Relaxed surfaces of WTi4N5 (I4/m)

Miller indices refer to the conventional cell with roughly a = 6.7 Å, c = 4.3 Å. A slab's termination, or an adsorbate's site, needn't be the most stable one. Unless it was free, the lattice is the bulk crystal's, which may come from another functional.

A (001) slab (20 N, 16 Ti and 4 W atoms), relaxed in RPBE with the first 20 atoms held:
40
Lattice="6.779 0 0 0 6.779 0 0 0 21.179" pbc="T T F"
N 0 0 9.516
Ti 4.726 0.728 9.516
N 2.696 1.319 9.516
Ti 0.728 2.053 9.516
N 5.46 2.696 9.516
W 3.389 3.389 9.516
N 1.319 4.083 9.516
Ti 6.051 4.726 9.516
N 4.083 5.46 9.516
Ti 2.053 6.051 9.516
W 0 0 11.663
N 4.709 0.693 11.663
Ti 2.662 1.337 11.663
N 0.693 2.07 11.663
Ti 5.442 2.662 11.663
N 3.389 3.389 11.663
Ti 1.337 4.117 11.663
N 6.086 4.709 11.663
Ti 4.117 5.442 11.663
N 2.07 6.086 11.663
N 4.744 0.689 7.286
N 0.689 2.035 7.286
N 3.389 3.389 7.3
N 6.09 4.744 7.286
N 2.035 6.09 7.286
W 0 0 7.539
Ti 2.702 1.347 7.489
Ti 5.432 2.702 7.489
Ti 1.347 4.077 7.489
Ti 4.077 5.432 7.489
W 3.389 3.389 13.64
Ti 4.736 0.688 13.69
Ti 0.688 2.043 13.69
Ti 6.091 4.736 13.69
Ti 2.043 6.091 13.69
N 0 0 13.879
N 2.701 1.355 13.893
N 5.424 2.701 13.893
N 1.355 4.078 13.893
N 4.078 5.424 13.893

A (001) slab with CO added as an adsorbate (1 C, 20 N, 1 O, 16 Ti and 4 W atoms), relaxed in RPBE with the first 20 atoms held:
42
Lattice="6.779 0 0 0 6.779 0 0 0 21.179" pbc="T T F"
N 4.744 0.689 6.036
N 0.689 2.035 6.036
N 6.09 4.744 6.036
N 2.035 6.09 6.036
N 3.389 3.389 6.05
Ti 2.702 1.347 6.239
Ti 5.432 2.702 6.239
Ti 1.347 4.077 6.239
Ti 4.077 5.432 6.239
W 0 0 6.289
N 0 0 8.266
Ti 4.726 0.728 8.266
N 2.696 1.319 8.266
Ti 0.728 2.053 8.266
N 5.46 2.696 8.266
W 3.389 3.389 8.266
N 1.319 4.083 8.266
Ti 6.051 4.726 8.266
N 4.083 5.46 8.266
Ti 2.053 6.051 8.266
N 4.727 0.688 10.442
Ti 2.709 1.371 10.436
N 0.688 2.051 10.443
Ti 5.408 2.708 10.436
N 3.389 3.39 10.397
Ti 1.37 4.072 10.436
N 6.091 4.726 10.442
Ti 4.072 5.409 10.436
N 2.052 6.091 10.443
W 6.778 6.778 10.609
Ti 4.776 0.636 12.472
Ti 0.636 2.004 12.473
Ti 6.143 4.776 12.473
Ti 2.004 6.143 12.473
N 2.696 1.316 12.587
N 5.461 2.696 12.587
N 1.316 4.082 12.587
N 4.082 5.461 12.587
W 3.387 3.389 12.66
N 0 0 12.799
C 3.388 3.387 14.639
O 3.388 3.385 15.815

A (001) slab (20 N, 16 Ti and 4 W atoms), relaxed in RPBE with the first 20 atoms held:
40
Lattice="6.779 0 0 0 6.779 0 0 0 21.179" pbc="T T F"
N 4.744 0.689 6.036
N 0.689 2.035 6.036
N 6.09 4.744 6.036
N 2.035 6.09 6.036
N 3.389 3.389 6.05
Ti 2.702 1.347 6.239
Ti 5.432 2.702 6.239
Ti 1.347 4.077 6.239
Ti 4.077 5.432 6.239
W 0 0 6.289
N 0 0 8.266
Ti 4.726 0.728 8.266
N 2.696 1.319 8.266
Ti 0.728 2.053 8.266
N 5.46 2.696 8.266
W 3.389 3.389 8.266
N 1.319 4.083 8.266
Ti 6.051 4.726 8.266
N 4.083 5.46 8.266
Ti 2.053 6.051 8.266
N 4.722 0.696 10.43
Ti 2.674 1.327 10.438
N 0.696 2.056 10.431
Ti 5.452 2.674 10.438
N 3.389 3.39 10.408
Ti 1.327 4.105 10.438
N 6.082 4.722 10.43
Ti 4.105 5.452 10.437
N 2.056 6.083 10.431
W 0 0 10.595
W 3.39 3.389 12.394
Ti 4.756 0.654 12.47
Ti 0.654 2.024 12.47
Ti 6.125 4.756 12.47
Ti 2.023 6.126 12.47
N 2.71 1.366 12.656
N 5.413 2.71 12.656
N 1.366 4.069 12.655
N 4.069 5.413 12.655
N 0 0 12.782
